Relaxed crystal structures

BaTiS3 (Cmc21), relaxed in r2SCAN+rVV10:
{"group": "Cmc2_1", "cell": {"a": 6.741, "b": 11.71, "c": 5.797}, "sites": [["Ba", "4a", 0, 0.3368, 0.75], ["Ti", "4a", 0, 0.0221, 0.9857], ["S", "4a", 0, 0.1645, 0.263], ["S", "8b", 0.2489, 0.0851, 0.744]]}

BaZrS3 (Cmc21), relaxed in r2SCAN+rVV10:
{"group": "Cmc2_1", "cell": {"a": 6.856, "b": 11.896, "c": 6.213}, "sites": [["Ba", "4a", 0, 0.3345, 0.75], ["Zr", "4a", 0, 0.0094, 0.9766], ["S", "4a", 0, 0.1706, 0.2335], ["S", "8b", 0.2555, 0.085, 0.7227]]}

RaZrS3 (Cmc21), relaxed in r2SCAN+rVV10:
{"group": "Cmc2_1", "cell": {"a": 6.959, "b": 12.054, "c": 6.231}, "sites": [["Ra", "4a", 0, 0.3335, 0.75], ["Zr", "4a", 0, 0.0058, 0.9999], ["S", "4a", 0, 0.1684, 0.2539], ["S", "8b", 0.2524, 0.0842, 0.7479]]}

RaTiS3 (Cmc21), relaxed in r2SCAN+rVV10:
{"group": "Cmc2_1", "cell": {"a": 6.854, "b": 11.912, "c": 5.834}, "sites": [["Ra", "4a", 0, 0.3363, 0.75], ["Ti", "4a", 0, 0.0194, 0.9787], ["S", "4a", 0, 0.1606, 0.261], ["S", "8b", 0.2459, 0.0846, 0.7459]]}

BaTiSe2S (Cmc21), relaxed in r2SCAN+rVV10:
{"group": "Cmc2_1", "cell": {"a": 6.998, "b": 11.97, "c": 5.941}, "sites": [["Ba", "4a", 0, 0.3385, 0.75], ["Ti", "4a", 0, 0.0229, 0.9987], ["S", "4a", 0, 0.1563, 0.2747], ["Se", "8b", 0.2538, 0.0931, 0.751]]}

RaTiS3 (C2221), relaxed in r2SCAN+rVV10:
{"group": "C222_1", "cell": {"a": 6.879, "b": 11.873, "c": 5.826}, "sites": [["Ra", "4b", 0, 0.6691, 0.25], ["Ti", "4a", 0.0394, 0, 0], ["S", "4b", 0, 0.1614, 0.25], ["S", "8c", 0.2475, 0.0819, 0.7411]]}
